Relaxed structures: Pnnm NiSb2(010) on F-43m AlP(100)

6 cells of NiSb2(010) on 8 of AlP(100), with [001] along [01-1]; the film is strained by +0.4% and −0.4% in the plane and +0.2% along its normal. The learned potential PET-MAD placed the film on the substrate, for up to three pairs of terminations. DFT then relaxed up to 6 Å on each side of the interface, with the rest of the substrate held and the rest of the film rigid, and the same atoms of each slab alone.

The interface (56 Al, 24 Ni, 56 P and 48 Sb atoms), relaxed in r2SCAN+rVV10:
184
Lattice="0 7.7267 0 -15.4534 0 0 0 0 44.8" pbc="T T F"
P -9.656 3.85 6.557
P -1.93 3.85 6.557
P -13.52 7.714 6.557
P -5.793 7.714 6.557
Al -11.097 3.862 8.249
Al -3.37 3.862 8.249
Al -14.96 7.725 8.249
Al -7.234 7.725 8.249
Al -12.085 0.002 8.253
Al -4.359 0.002 8.253
Al -8.222 3.865 8.253
Al -0.495 3.865 8.253
P -15.451 1.931 9.521
P -11.594 1.934 9.524
P -7.725 1.931 9.521
P -3.867 1.934 9.524
P -11.588 5.794 9.521
P -7.73 5.797 9.524
P -3.861 5.794 9.521
P -0.004 5.797 9.524
Al -9.657 1.899 10.9
Al -1.93 1.899 10.9
Al -13.521 1.963 10.904
Al -5.795 1.963 10.904
Al -13.52 5.763 10.9
Al -9.658 5.826 10.904
Al -5.793 5.763 10.9
Al -1.932 5.826 10.904
P -9.658 3.861 12.241
P -1.931 3.861 12.241
P -13.521 7.724 12.241
P -5.794 7.724 12.241
P -9.659 0 12.28
P -1.932 0 12.28
P -13.522 3.864 12.28
P -5.795 3.864 12.28
Al -11.59 0 13.621
Al -7.727 0 13.621
Al -3.863 0 13.621
Al 0 0 13.621
Al -11.59 3.863 13.621
Al -7.727 3.863 13.621
Al -3.863 3.863 13.621
Al 0 3.863 13.621
P -11.59 1.932 14.987
P -7.727 1.932 14.987
P -3.863 1.932 14.987
P 0 1.932 14.987
P -11.59 5.795 14.987
P -7.727 5.795 14.987
P -3.863 5.795 14.987
P 0 5.795 14.987
Al -13.522 1.932 16.353
Al -9.658 1.932 16.353
Al -5.795 1.932 16.353
Al -1.932 1.932 16.353
Al -13.522 5.795 16.353
Al -9.658 5.795 16.353
Al -5.795 5.795 16.353
Al -1.932 5.795 16.353
P -13.522 0 17.719
P -9.658 0 17.719
P -5.795 0 17.719
P -1.932 0 17.719
P -13.522 3.863 17.719
P -9.658 3.863 17.719
P -5.795 3.863 17.719
P -1.932 3.863 17.719
Al -11.59 0 19.085
Al -7.727 0 19.085
Al -3.863 0 19.085
Al 0 0 19.085
Al -11.59 3.863 19.085
Al -7.727 3.863 19.085
Al -3.863 3.863 19.085
Al 0 3.863 19.085
P -3.872 1.926 20.414
P 0.001 1.929 20.44
P -15.44 5.794 20.442
P -7.7 5.797 20.441
P -11.549 1.936 20.467
P -7.748 1.932 20.482
P -11.607 5.799 20.479
P -3.859 5.796 20.458
Al -13.502 1.94 21.782
Al -5.777 1.912 21.793
Al -1.957 1.906 21.782
Al -9.629 5.811 21.779
Al -5.786 5.79 21.834
Al -1.907 5.778 21.808
Al -9.657 1.965 21.906
Al -13.556 5.804 21.866
P -1.91 3.833 23.123
P -1.933 7.705 23.142
P -5.774 0.003 23.21
P -13.568 0.052 23.205
P -13.549 3.832 23.202
P -5.72 3.832 23.166
P -9.624 7.679 23.243
P -9.579 3.969 23.261
Al -0.076 0.642 24.46
Al -0.051 3.264 24.476
Al -11.61 4.213 24.46
Al -11.63 7.455 24.484
Al -7.676 0.352 24.567
Al -7.572 3.676 24.604
Al -3.769 3.8 24.561
Al -3.805 7.714 24.577
P -12.867 5.824 25.807
P -3.81 5.742 25.946
P -3.811 1.89 25.974
P -8.43 2.035 26.005
Sb -6.084 4.657 26.797
Sb -0.961 0.085 26.977
Sb -11.347 0.341 27.046
Sb -6.143 0.458 26.987
Sb -0.939 3.979 26.963
Sb -11.297 3.87 27.064
Ni -2.464 2.038 27.813
Ni -2.47 5.879 27.817
Ni -7.577 2.201 28.031
Ni -12.608 5.976 27.962
Ni -12.719 2.114 28.116
Ni -7.508 6.183 28.074
Sb -14.177 0.169 28.739
Sb -3.857 0.102 28.809
Sb -9.016 0.235 28.832
Sb -14.172 4.047 28.753
Sb -3.923 3.956 28.754
Sb -8.914 4.198 28.793
Sb -1.295 2.107 30.11
Sb -1.333 5.96 30.13
Sb -6.38 2.149 30.201
Sb -11.515 6.017 30.205
Sb -6.36 6.024 30.241
Sb -11.556 2.165 30.287
Ni -15.328 0.17 31.027
Ni -15.323 4.062 31.035
Ni -10.121 0.219 31.104
Ni -4.946 0.225 31.104
Ni -10.102 4.093 31.083
Ni -4.958 4.07 31.084
Sb -8.659 2.156 31.942
Sb -3.515 2.154 31.946
Sb -13.839 5.99 31.927
Sb -13.885 2.121 31.958
Sb -8.67 6.023 31.961
Sb -3.539 6.001 31.961
Sb -11.291 0.213 33.333
Sb -6.14 0.213 33.333
Sb -0.989 0.213 33.333
Sb -11.291 4.076 33.333
Sb -6.14 4.076 33.333
Sb -0.989 4.076 33.333
Ni -12.726 2.144 34.207
Ni -7.575 2.144 34.207
Ni -2.424 2.144 34.207
Ni -12.726 6.008 34.207
Ni -7.575 6.008 34.207
Ni -2.424 6.008 34.207
Sb -14.151 0.212 35.053
Sb -9 0.212 35.053
Sb -3.849 0.212 35.053
Sb -14.151 4.076 35.053
Sb -9 4.076 35.053
Sb -3.849 4.076 35.053
Sb -11.764 2.139 36.647
Sb -6.613 2.139 36.647
Sb -1.462 2.139 36.647
Sb -11.764 6.002 36.647
Sb -6.613 6.002 36.647
Sb -1.462 6.002 36.647
Ni -15.352 0.206 37.179
Ni -10.2 0.206 37.179
Ni -5.049 0.206 37.179
Ni -15.352 4.07 37.179
Ni -10.2 4.07 37.179
Ni -5.049 4.07 37.179
Sb -14.176 2.138 38.281
Sb -9.025 2.138 38.281
Sb -3.874 2.138 38.281
Sb -14.176 6.002 38.281
Sb -9.025 6.002 38.281
Sb -3.874 6.002 38.281

The strained slab of Pnnm NiSb2(010) alone (24 Ni and 48 Sb atoms), relaxed in r2SCAN+rVV10:
72
Lattice="0 7.7267 0 -15.4534 0 0 0 0 25.6" pbc="T T F"
Sb -11.58 0.207 7.152
Sb -6.429 0.207 7.152
Sb -1.277 0.207 7.152
Sb -11.58 4.07 7.152
Sb -6.429 4.07 7.152
Sb -1.278 4.07 7.152
Ni -12.763 2.138 8.227
Ni -7.612 2.138 8.228
Ni -2.461 2.139 8.227
Ni -12.763 6.002 8.227
Ni -7.612 6.002 8.228
Ni -2.461 6.002 8.227
Sb -14.305 0.207 8.797
Sb -9.154 0.207 8.797
Sb -4.003 0.207 8.797
Sb -14.305 4.07 8.797
Sb -9.154 4.07 8.797
Sb -4.003 4.07 8.797
Sb -11.506 2.139 10.343
Sb -6.355 2.139 10.343
Sb -1.204 2.139 10.343
Sb -11.506 6.002 10.343
Sb -6.355 6.002 10.343
Sb -1.204 6.002 10.343
Ni -15.249 0.207 11.25
Ni -10.097 0.207 11.25
Ni -4.946 0.207 11.25
Ni -15.249 4.071 11.25
Ni -10.098 4.071 11.25
Ni -4.946 4.071 11.25
Sb -13.797 2.139 12.109
Sb -8.646 2.139 12.109
Sb -3.494 2.139 12.109
Sb -13.797 6.003 12.109
Sb -8.646 6.002 12.109
Sb -3.494 6.003 12.109
Sb -11.236 0.208 13.491
Sb -6.085 0.208 13.491
Sb -0.934 0.208 13.491
Sb -11.236 4.071 13.491
Sb -6.085 4.071 13.491
Sb -0.934 4.071 13.491
Ni -12.671 2.139 14.364
Ni -7.52 2.139 14.364
Ni -2.369 2.139 14.364
Ni -12.671 6.003 14.364
Ni -7.52 6.003 14.364
Ni -2.369 6.003 14.364
Sb -14.096 0.207 15.21
Sb -8.945 0.207 15.21
Sb -3.794 0.207 15.21
Sb -14.096 4.071 15.21
Sb -8.945 4.071 15.21
Sb -3.794 4.071 15.21
Sb -11.71 2.134 16.805
Sb -6.559 2.134 16.805
Sb -1.407 2.134 16.805
Sb -11.71 5.997 16.805
Sb -6.559 5.997 16.805
Sb -1.407 5.997 16.805
Ni -15.297 0.201 17.337
Ni -10.146 0.201 17.337
Ni -4.995 0.201 17.337
Ni -15.297 4.065 17.337
Ni -10.146 4.065 17.337
Ni -4.995 4.065 17.337
Sb -14.122 2.133 18.439
Sb -8.97 2.133 18.439
Sb -3.819 2.133 18.439
Sb -14.122 5.997 18.439
Sb -8.97 5.997 18.439
Sb -3.819 5.997 18.439

The interface (56 Al, 24 Ni, 56 P and 48 Sb atoms), relaxed in r2SCAN+rVV10:
184
Lattice="0 7.7267 0 -15.4534 0 0 0 0 43.2" pbc="T T F"
P -9.658 0.253 6.732
P -1.931 0.253 6.732
P -9.656 3.616 6.731
P -1.929 3.616 6.731
P -13.521 4.116 6.732
P -5.794 4.116 6.732
P -13.519 7.479 6.731
P -5.792 7.479 6.731
Al -13.518 1.935 6.759
Al -5.791 1.935 6.759
Al -9.655 5.798 6.759
Al -1.928 5.798 6.759
Al -7.725 0 8.139
Al 0.001 0 8.139
Al -11.589 3.863 8.139
Al -7.727 3.86 8.142
Al -3.862 3.863 8.139
Al 0 3.86 8.142
Al -11.59 7.724 8.142
Al -3.864 7.724 8.142
P -15.436 1.929 9.532
P -11.607 1.931 9.53
P -7.709 1.929 9.532
P -3.88 1.931 9.53
P -11.572 5.792 9.532
P -7.743 5.794 9.53
P -3.846 5.792 9.532
P -0.017 5.794 9.53
Al -13.519 1.932 10.907
Al -9.658 1.931 10.882
Al -5.792 1.932 10.907
Al -1.932 1.931 10.882
Al -13.522 5.794 10.882
Al -9.655 5.796 10.907
Al -5.795 5.794 10.882
Al -1.929 5.796 10.907
P -13.522 0 12.259
P -9.658 0 12.259
P -5.795 0 12.259
P -1.932 0 12.259
P -13.522 3.863 12.259
P -9.658 3.863 12.259
P -5.795 3.863 12.259
P -1.932 3.863 12.259
Al -11.59 0 13.625
Al -7.727 0 13.625
Al -3.863 0 13.625
Al 0 0 13.625
Al -11.59 3.863 13.625
Al -7.727 3.863 13.625
Al -3.863 3.863 13.625
Al 0 3.863 13.625
P -11.59 1.932 14.991
P -7.727 1.932 14.991
P -3.863 1.932 14.991
P 0 1.932 14.991
P -11.59 5.795 14.991
P -7.727 5.795 14.991
P -3.863 5.795 14.991
P 0 5.795 14.991
Al -13.522 1.932 16.357
Al -9.658 1.932 16.357
Al -5.795 1.932 16.357
Al -1.932 1.932 16.357
Al -13.522 5.795 16.357
Al -9.658 5.795 16.357
Al -5.795 5.795 16.357
Al -1.932 5.795 16.357
P -13.522 0 17.723
P -9.658 0 17.723
P -5.795 0 17.723
P -1.932 0 17.723
P -13.522 3.863 17.723
P -9.658 3.863 17.723
P -5.795 3.863 17.723
P -1.932 3.863 17.723
Al -15.45 3.863 19.026
Al -0.001 7.648 19.039
Al -11.572 0.029 19.092
Al -7.737 0.046 19.13
Al -3.858 0.015 19.073
Al -3.867 3.825 19.074
Al -11.584 3.891 19.143
Al -7.746 3.923 19.125
P -0.003 1.897 20.268
P -15.439 5.734 20.427
P -3.856 5.782 20.375
P -11.535 1.924 20.501
P -3.864 1.915 20.483
P -7.786 1.999 20.509
P -11.56 5.875 20.515
P -7.772 5.858 20.539
Al -13.603 1.831 21.661
Al -1.821 1.862 21.714
Al -1.953 5.773 21.741
Al -5.833 2.051 21.832
Al -5.733 5.801 21.778
Al -13.528 5.879 21.831
Al -9.656 2.086 22.018
Al -9.693 5.964 22.019
P -13.355 3.76 22.937
P -1.694 3.788 23.103
P -1.81 7.664 23.061
P -5.939 0.02 23.163
P -14.043 0.055 23.165
P -5.416 3.933 23.184
P -9.855 4.046 23.394
P -9.628 0.202 23.516
Al -7.617 4.224 23.759
Al -11.894 0.299 23.925
Al -3.865 0.371 24.081
Al -15.163 4.051 24.311
Sb -7.293 6.498 25.201
Sb -12.481 2.614 25.254
Sb -2.581 2.591 25.286
Sb -7.334 2.252 25.477
Sb -12.449 6.016 25.492
Sb -2.365 6.285 25.479
Ni -13.824 0.45 26.013
Ni -8.888 0.426 26.12
Ni -8.696 4.307 26.169
Ni -3.626 0.509 26.438
Ni -14.021 4.311 26.354
Ni -3.72 4.415 26.451
Sb -15.443 2.312 26.867
Sb -10.187 2.423 27.045
Sb -15.353 6.334 26.999
Sb -10.15 6.187 27.121
Sb -5.133 6.338 27.096
Sb -5.087 2.433 27.164
Sb -12.742 0.497 28.328
Sb -7.614 4.364 28.435
Sb -7.7 0.501 28.48
Sb -2.432 4.395 28.547
Sb -2.447 0.509 28.585
Sb -12.824 4.339 28.573
Ni -11.339 2.439 29.33
Ni -1.021 2.445 29.335
Ni -6.238 2.429 29.381
Ni -11.35 6.285 29.355
Ni -6.245 6.312 29.352
Ni -0.999 6.32 29.379
Sb -14.993 0.529 30.166
Sb -9.947 0.508 30.236
Sb -9.894 4.361 30.216
Sb -4.771 4.384 30.23
Sb -4.78 0.505 30.257
Sb -15.081 4.369 30.262
Sb -12.507 2.449 31.609
Sb -7.356 2.449 31.609
Sb -2.205 2.449 31.609
Sb -12.507 6.313 31.609
Sb -7.356 6.313 31.609
Sb -2.205 6.313 31.609
Ni -13.942 0.517 32.482
Ni -8.791 0.517 32.482
Ni -3.64 0.517 32.482
Ni -13.942 4.38 32.482
Ni -8.791 4.38 32.482
Ni -3.64 4.38 32.482
Sb -15.367 2.448 33.328
Sb -10.216 2.448 33.328
Sb -5.065 2.448 33.328
Sb -15.367 6.312 33.328
Sb -10.216 6.312 33.328
Sb -5.065 6.312 33.328
Sb -12.98 0.512 34.923
Sb -7.829 0.512 34.923
Sb -2.678 0.512 34.923
Sb -12.98 4.375 34.923
Sb -7.829 4.375 34.923
Sb -2.678 4.375 34.923
Ni -11.417 2.442 35.454
Ni -6.265 2.442 35.454
Ni -1.114 2.442 35.454
Ni -11.417 6.306 35.454
Ni -6.265 6.306 35.454
Ni -1.114 6.306 35.454
Sb -15.392 0.511 36.556
Sb -10.241 0.511 36.556
Sb -5.09 0.511 36.556
Sb -15.392 4.374 36.556
Sb -10.241 4.374 36.556
Sb -5.09 4.374 36.556
